Relaxed surfaces of NbC (Fm-3m)

Miller indices refer to the conventional cell with roughly a = 4.5 Å. A slab's termination, or an adsorbate's site, needn't be the most stable one. Unless it was free, the lattice is the bulk crystal's, which may come from another functional.

A (100) slab (4 C and 4 Nb atoms), relaxed in RPBE:
8
Lattice="3.1847 0 0 0 3.1847 0 0 0 21.5357" pbc="T T F"
C 1.592 1.592 7.355
Nb 0 0 7.536
C 0 0 9.592
Nb 1.592 1.592 9.709
Nb 0 0 11.827
C 1.592 1.592 11.943
Nb 1.592 1.592 13.999
C 0 0 14.181

A (100) slab with O added as an adsorbate (16 C, 16 Nb and 1 O atoms), relaxed in RPBE with the first 16 atoms held:
33
Lattice="6.3693 0 0 0 6.3693 0 0 0 21.5357" pbc="T T F"
C 1.592 1.592 6.105
C 4.777 1.592 6.105
C 1.592 4.777 6.105
C 4.777 4.777 6.105
Nb 0 0 6.286
Nb 3.185 0 6.286
Nb 0 3.185 6.286
Nb 3.185 3.185 6.286
C 0 0 8.342
C 3.185 0 8.342
C 0 3.185 8.342
C 3.185 3.185 8.342
Nb 1.592 1.592 8.459
Nb 4.777 1.592 8.459
Nb 1.592 4.777 8.459
Nb 4.777 4.777 8.459
Nb 0.049 0.049 10.599
Nb 3.136 0.049 10.599
Nb 0.049 3.136 10.599
Nb 3.136 3.136 10.599
C 1.592 1.592 10.705
C 4.777 1.592 10.703
C 1.592 4.777 10.703
C 4.777 4.777 10.688
Nb 4.777 4.777 12.73
Nb 4.777 1.592 12.777
Nb 1.592 4.777 12.777
C 3.199 3.199 12.92
C 6.355 3.199 12.92
C 3.199 6.355 12.92
C 6.355 6.355 12.92
Nb 1.592 1.592 13.388
O 1.592 1.592 15.114

A (100) slab with O added as an adsorbate (16 C, 16 Nb and 1 O atoms), relaxed in RPBE with the first 16 atoms held:
33
Lattice="6.3693 0 0 0 6.3693 0 0 0 21.5357" pbc="T T F"
C 1.592 1.592 6.105
C 4.777 1.592 6.105
C 1.592 4.777 6.105
C 4.777 4.777 6.105
Nb 0 0 6.286
Nb 3.185 0 6.286
Nb 0 3.185 6.286
Nb 3.185 3.185 6.286
C 0 0 8.342
C 3.185 0 8.342
C 0 3.185 8.342
C 3.185 3.185 8.342
Nb 1.592 1.592 8.459
Nb 4.777 1.592 8.459
Nb 1.592 4.777 8.459
Nb 4.777 4.777 8.459
Nb 0.032 0 10.59
Nb 3.165 0 10.589
Nb 0.019 3.185 10.596
Nb 3.17 3.185 10.554
C 1.591 1.595 10.71
C 4.779 1.59 10.676
C 1.591 4.774 10.71
C 4.779 4.78 10.676
Nb 4.733 1.61 12.729
Nb 4.733 4.759 12.729
C 3.212 0 12.842
Nb 1.618 1.639 12.804
Nb 1.618 4.73 12.804
C 3.153 3.185 12.942
C 6.36 3.185 12.988
C 6.261 0 13.177
O 0.843 0 14.156

A (100) slab (16 C and 16 Nb atoms), relaxed in RPBE with the first 16 atoms held:
32
Lattice="6.3693 0 0 0 6.3693 0 0 0 21.5357" pbc="T T F"
C 1.592 1.592 6.105
C 4.777 1.592 6.105
C 1.592 4.777 6.105
C 4.777 4.777 6.105
Nb 0 0 6.286
Nb 3.185 0 6.286
Nb 0 3.185 6.286
Nb 3.185 3.185 6.286
C 0 0 8.342
C 3.185 0 8.342
C 0 3.185 8.342
C 3.185 3.185 8.342
Nb 1.592 1.592 8.459
Nb 4.777 1.592 8.459
Nb 1.592 4.777 8.459
Nb 4.777 4.777 8.459
Nb 0 0 10.581
Nb 3.185 0 10.581
Nb 0 3.185 10.581
Nb 3.185 3.185 10.581
C 1.592 1.592 10.702
C 4.777 1.592 10.702
C 1.592 4.777 10.702
C 4.777 4.777 10.703
Nb 1.592 1.592 12.758
Nb 4.777 1.592 12.758
Nb 1.592 4.777 12.758
Nb 4.777 4.777 12.758
C 0 0 12.937
C 3.185 0 12.937
C 0 3.185 12.937
C 3.185 3.185 12.937
